Relaxed point defects in BaTe2O6 (Cmcm)

Each is one defect in a periodic cell, named by the atoms that it adds and removes. Nearby atoms may have rearranged, and its site needn't be the most stable one. Unless it was free, the lattice is the bulk crystal's, which may come from another functional.

Zr in place of one Te atom (Ba8O48Te15Zr, charge -2), loosely relaxed in r2SCAN:
72
Lattice="2.7991 -6.435 7.3631 2.7991 -6.435 -7.3631 8.3972 6.435 0" pbc="T T T"
O 4.251 -4.971 -6.977
Te 5.57 -5.287 -5.564
Ba 8.412 -2.807 -5.492
O 11.21 -0.601 -5.428
O 5.672 -3.469 -5.326
O 4.136 -5.121 -3.976
O 7.127 -5.078 -3.96
O 9.881 1.324 -3.972
Te 5.598 -0.002 -3.682
Te 11.204 -0.032 -3.655
O 4.332 -1.367 -3.398
O 4.126 -7.823 -3.276
O 7.039 -7.779 -3.345
O 9.879 -1.378 -3.28
O 6.963 -1.327 -3.342
Ba 5.614 -3.597 -1.979
O 2.866 -2.972 -2.042
Ba 8.373 2.836 -1.93
O 5.619 -9.368 -1.791
Te 5.608 -7.538 -1.826
O 8.443 -5.856 -1.831
O 2.811 -5.847 -1.827
Ba 11.213 -3.638 -1.801
O 8.386 -2.927 -1.811
Te 2.753 -1.154 -1.821
Te 8.397 -1.098 -1.816
O 5.545 0.584 -1.835
O 1.437 -1.477 -0.403
O 4.125 -7.787 -0.309
O 7.094 -7.782 -0.315
O 9.724 -7.823 -0.322
O 4.248 -1.361 -0.317
O 9.879 -1.361 -0.317
O 6.894 -1.347 -0.33
Te 8.427 -6.439 0.002
Te 5.568 -0.001 -0.006
Te 11.196 -0.002 -0.001
Zr 8.397 6.433 -0.002
O 4.117 -5.078 0.312
O 7.102 -5.092 0.328
O 9.746 -5.078 0.315
O 6.899 1.343 0.314
O 9.87 1.349 0.306
O 4.271 1.383 0.32
O 12.557 -4.963 0.398
O 8.451 -7.022 1.832
Te 5.596 -5.34 1.813
Te 11.241 -5.285 1.817
O 5.61 -3.511 1.807
Ba 2.779 -2.804 1.797
O 5.551 -0.583 1.828
O 11.182 -0.592 1.824
Te 8.386 1.099 1.823
O 8.375 2.929 1.789
Ba 5.62 -9.277 1.926
O 11.129 -3.467 2.038
Ba 8.38 -2.839 1.975
O 4.115 -5.06 3.275
O 7.032 -5.112 3.339
O 6.954 1.339 3.342
O 9.867 1.385 3.276
O 9.662 -5.072 3.394
Te 2.791 -6.406 3.652
Te 5.598 -0.003 3.68
O 4.115 -7.762 3.968
O 6.868 -1.362 3.957
O 9.861 -1.317 3.976
O 8.323 -2.968 5.324
O 2.793 -5.837 5.425
Ba 5.579 -3.631 5.489
Te 8.423 -1.149 5.561
O 9.744 -1.468 6.974

Zr in place of one Te atom (Ba8O48Te15Zr), loosely relaxed in r2SCAN:
72
Lattice="2.7991 -6.435 7.3631 2.7991 -6.435 -7.3631 8.3972 6.435 0" pbc="T T T"
Te 11.194 -0.003 -7.359
O 4.078 -5.057 -6.962
Te 5.595 -5.34 -5.521
O 5.654 -3.514 -5.525
Ba 8.428 -2.806 -5.524
O 11.025 -0.589 -5.522
O 4.076 -5.054 -4.085
O 7.043 -5.14 -3.922
O 9.809 1.294 -3.92
Te 11.195 -0.001 -3.687
O 6.949 -1.237 -3.632
O 4.169 -7.746 -3.463
O 7.152 -7.825 -3.294
O 9.933 -1.396 -3.278
O 4.332 -1.432 -3.221
O 5.544 -9.386 -1.907
Te 5.63 -7.56 -1.857
O 8.651 -5.886 -1.855
Ba 5.561 -3.663 -1.867
Ba 11.203 -3.637 -1.878
O 8.311 -2.917 -1.914
Te 8.441 -1.1 -1.855
O 2.958 -5.863 -1.835
O 2.747 -2.951 -1.78
Te 2.829 -1.125 -1.82
O 5.851 0.555 -1.825
Ba 8.402 2.797 -1.808
O 7.124 -7.871 -0.453
O 4.348 -1.387 -0.384
O 9.901 -1.372 -0.432
O 4.156 -7.799 -0.256
O 1.37 -1.314 -0.22
O 7.02 -1.297 -0.233
O 9.742 -7.682 -0.055
Te 2.832 -6.442 0.015
Te 8.335 -6.424 -0.028
O 6.894 -5.205 0.013
Te 5.632 -0.008 0.007
O 12.607 -5.14 0.24
O 4.249 1.297 0.244
O 9.858 1.302 0.262
O 9.573 -5.013 0.443
O 6.899 1.392 0.402
O 4.135 -5.155 0.452
Ba 5.582 -9.315 1.837
O 7.75 -6.738 1.841
Te 11.099 -5.338 1.84
Zr 5.772 -5.124 1.84
O 11.234 -3.514 1.84
O 5.861 -3.317 1.834
Ba 8.55 -2.622 1.839
O 10.998 -0.654 1.842
O 5.471 -0.564 1.842
Te 8.388 1.096 1.841
O 8.472 2.923 1.842
Ba 2.817 -2.846 1.851
O 4.129 -5.148 3.226
O 9.571 -5.009 3.237
O 6.897 1.394 3.28
O 9.853 1.296 3.426
Te 2.835 -6.442 3.667
Te 8.336 -6.42 3.71
O 6.894 -5.2 3.668
Te 5.631 -0.006 3.676
O 4.162 -7.793 3.933
O 7.027 -1.292 3.906
O 9.904 -1.376 4.115
O 2.959 -5.862 5.517
Te 8.44 -1.097 5.531
Ba 5.569 -3.659 5.555
O 8.31 -2.914 5.594
O 9.931 -1.395 6.96

Zr in place of one Te atom (Ba8O48Te15Zr, charge +2), loosely relaxed in r2SCAN:
72
Lattice="2.7991 -6.435 7.3631 2.7991 -6.435 -7.3631 8.3972 6.435 0" pbc="T T T"
O 8.793 -0.512 -5.884
O 10.219 -0.762 -5.771
Te 5.692 -5.32 -5.656
Ba 8.448 -3.031 -5.439
O 5.537 -3.596 -5.078
O 3.519 -5.457 -5.001
O 7.211 -5.163 -4.016
O 9.584 1.168 -3.964
Te 11.014 -0.175 -3.801
O 4.086 -7.775 -3.692
Te 5.58 -0.128 -3.713
O 9.848 -1.558 -3.281
O 6.903 -1.455 -3.332
O 4.231 -1.384 -3.331
O 5.602 -9.393 -2.057
O 2.908 -5.851 -2.062
Te 5.647 -7.574 -1.945
Ba 5.628 -3.625 -1.94
Ba 11.241 -3.632 -1.909
O 5.604 0.597 -1.888
O 8.53 -5.841 -1.82
Te 8.361 -1.165 -1.83
Ba 8.538 2.708 -1.815
O 8.398 -2.991 -1.727
O 2.808 -2.928 -1.724
Te 2.678 -1.103 -1.701
O 4.153 -7.84 -0.499
O 9.667 -7.855 -0.448
O 6.988 -7.765 -0.41
O 6.859 -1.432 -0.405
O 9.93 -1.328 -0.355
O 1.302 -1.25 -0.21
O 4.224 -1.225 -0.213
Te 2.891 -6.449 -0.091
Te 8.413 -6.511 -0.009
Te 5.656 0.003 -0.019
Zr 5.758 -12.454 0.065
O 7.338 -11.271 0.113
O 4.262 -5.149 0.167
O 7.025 1.279 0.228
O 9.996 1.352 0.236
O 7.18 -5.1 0.342
O 9.848 -5.19 0.431
O 4.413 1.448 0.406
O 12.556 -4.726 0.535
Ba 8.293 -2.75 1.699
O 8.421 2.895 1.724
O 8.293 -7.188 1.795
Te 5.656 -5.378 1.826
Te 11.185 -5.005 1.847
Ba 2.852 -2.839 1.753
O 5.859 -0.628 1.849
O 11.434 -0.558 1.778
Te 8.533 1.072 1.772
Ba 5.679 -9.061 1.898
O 5.602 -3.555 1.858
O 11.005 -3.234 2.153
O 9.778 -5.293 3.2
O 10.024 1.432 3.151
O 7.161 -5.119 3.284
O 4.248 -5.211 3.446
O 7.128 1.228 3.415
Te 11.194 -0.01 3.645
Te 5.717 -0.029 3.687
O 9.654 -1.166 3.811
O 4.453 -1.412 4.013
O 3.974 -7.867 4.147
O 7.069 -1.46 4.14
Ba 5.624 -3.642 5.307
Te 8.425 -0.96 5.48
O 10.916 0.489 5.49
O 9.025 -2.568 6.083

Zr in place of one Te atom (Ba8O48Te15Zr, charge -1, atomic moments summing to 0.8 μB), loosely relaxed in r2SCAN:
72
Lattice="2.7991 -6.435 7.3631 2.7991 -6.435 -7.3631 8.3972 6.435 0" pbc="T T T"
O 4.274 -4.972 -6.985
Te 5.569 -5.28 -5.532
Ba 8.374 -2.78 -5.455
O 11.197 -0.601 -5.442
O 5.666 -3.462 -5.308
O 4.118 -5.113 -3.991
O 9.885 1.32 -3.959
O 7.066 -5.098 -3.865
Te 8.416 -6.383 -3.674
Te 11.207 -0.043 -3.66
O 4.266 -1.321 -3.489
O 4.151 -7.816 -3.284
O 7.17 -7.791 -3.263
O 6.906 -1.362 -3.291
O 9.876 -1.383 -3.281
O 2.855 -2.95 -2.066
Ba 5.567 -3.579 -1.953
Ba 8.454 2.806 -1.936
O 5.639 -9.356 -1.774
Te 5.632 -7.531 -1.806
O 2.837 -5.854 -1.83
O 8.653 -5.816 -1.836
Ba 11.195 -3.612 -1.796
O 8.383 -2.93 -1.784
Te 2.724 -1.138 -1.822
Te 8.373 -1.103 -1.821
O 5.361 0.548 -1.838
O 9.779 -7.786 -0.381
O 1.39 -1.461 -0.436
O 6.846 -1.358 -0.352
O 4.15 -7.764 -0.282
O 7.157 -7.758 -0.332
O 9.89 -1.362 -0.323
O 4.184 -1.329 -0.266
Zr 5.595 -12.81 -0.001
Te 8.456 -6.391 -0.008
Te 5.544 0.005 -0.002
Te 11.191 0.004 0.002
O 6.926 1.317 0.227
O 4.086 -5.058 0.329
O 7.09 -5.088 0.263
O 9.853 1.354 0.272
O 9.743 -5.021 0.354
O 12.548 -4.933 0.425
O 4.307 1.418 0.395
O 8.361 2.953 1.719
O 8.574 -7.005 1.808
Te 5.598 -5.316 1.796
O 5.616 -3.489 1.765
Ba 2.754 -2.783 1.782
Ba 8.39 -2.83 1.846
O 11.117 -0.573 1.843
Te 8.37 1.125 1.766
Te 11.242 -5.275 1.858
O 5.578 -0.575 1.856
Ba 5.6 -9.261 1.962
O 11.121 -3.459 2.104
O 7.092 -5.065 3.244
O 4.126 -5.035 3.274
O 6.902 1.418 3.269
O 9.846 1.421 3.27
O 9.717 -5.119 3.493
Te 8.386 -6.432 3.673
Te 2.774 -6.347 3.654
O 7.011 -1.262 3.944
O 4.056 -7.733 3.983
O 9.801 -1.271 4.015
O 8.307 -3.101 5.318
O 2.772 -5.772 5.423
Ba 5.528 -3.698 5.511
Te 8.404 -1.304 5.508
O 9.712 -1.421 6.908

Zr in place of one Te atom (Ba8O48Te15Zr, charge +1, atomic moments summing to 0.8 μB), loosely relaxed in r2SCAN:
72
Lattice="2.7991 -6.435 7.3631 2.7991 -6.435 -7.3631 8.3972 6.435 0" pbc="T T T"
O 4.232 -4.998 -6.977
Te 5.549 -5.285 -5.532
Ba 8.362 -2.824 -5.389
O 11.078 -0.618 -5.431
O 5.641 -3.468 -5.344
O 4.044 -5.102 -4.021
O 9.792 1.293 -3.956
O 7.066 -5.061 -3.874
Te 5.614 -0.081 -3.705
Te 11.182 -0.058 -3.652
Te 8.408 -6.341 -3.647
O 4.252 -1.352 -3.528
O 4.17 -7.784 -3.294
O 6.923 -1.427 -3.288
O 7.201 -7.765 -3.235
O 9.884 -1.409 -3.232
O 2.836 -2.948 -2.037
Ba 5.548 -3.59 -1.919
O 5.444 0.481 -1.863
O 5.636 -9.336 -1.775
Te 5.62 -7.513 -1.797
O 2.778 -5.834 -1.828
O 8.651 -5.77 -1.804
Ba 11.218 -3.582 -1.83
Te 2.718 -1.136 -1.794
Te 8.379 -1.117 -1.781
Ba 8.556 2.734 -1.806
O 8.4 -2.943 -1.708
O 9.855 -7.765 -0.505
O 1.388 -1.443 -0.393
O 4.137 -7.762 -0.298
O 7.197 -7.778 -0.322
O 6.856 -1.376 -0.313
O 4.196 -1.339 -0.256
O 9.875 -1.332 -0.271
Zr 5.584 -12.83 0.017
Te 2.799 -6.419 0.023
Te 8.468 -6.404 -0.003
Te 5.558 -0.004 0.005
O 6.922 1.317 0.249
O 4.121 -5.07 0.332
O 7.124 -5.101 0.307
O 9.88 1.383 0.312
O 9.792 -5.049 0.396
O 4.29 1.383 0.381
O 12.51 -4.939 0.505
Ba 8.293 -2.773 1.734
O 8.342 2.97 1.724
O 8.723 -7.075 1.777
Te 5.621 -5.334 1.821
O 5.634 -3.509 1.811
Ba 2.809 -2.781 1.82
Te 8.389 1.144 1.781
Te 11.203 -5.096 1.916
O 5.638 -0.577 1.9
O 11.164 -0.544 1.885
Ba 5.637 -9.232 1.953
O 11.074 -3.304 2.127
O 7.197 -5.112 3.191
O 9.885 1.479 3.25
O 4.183 -5.057 3.347
O 6.933 1.415 3.329
O 9.814 -5.207 3.451
Te 2.771 -6.304 3.692
O 9.636 -1.146 4.027
O 3.946 -7.751 4.09
O 7.044 -1.248 4.062
O 8.326 -3.327 5.266
Te 8.38 -1.554 5.44
O 2.7 -5.717 5.458
Ba 5.437 -3.751 5.537
O 9.656 -1.376 6.783
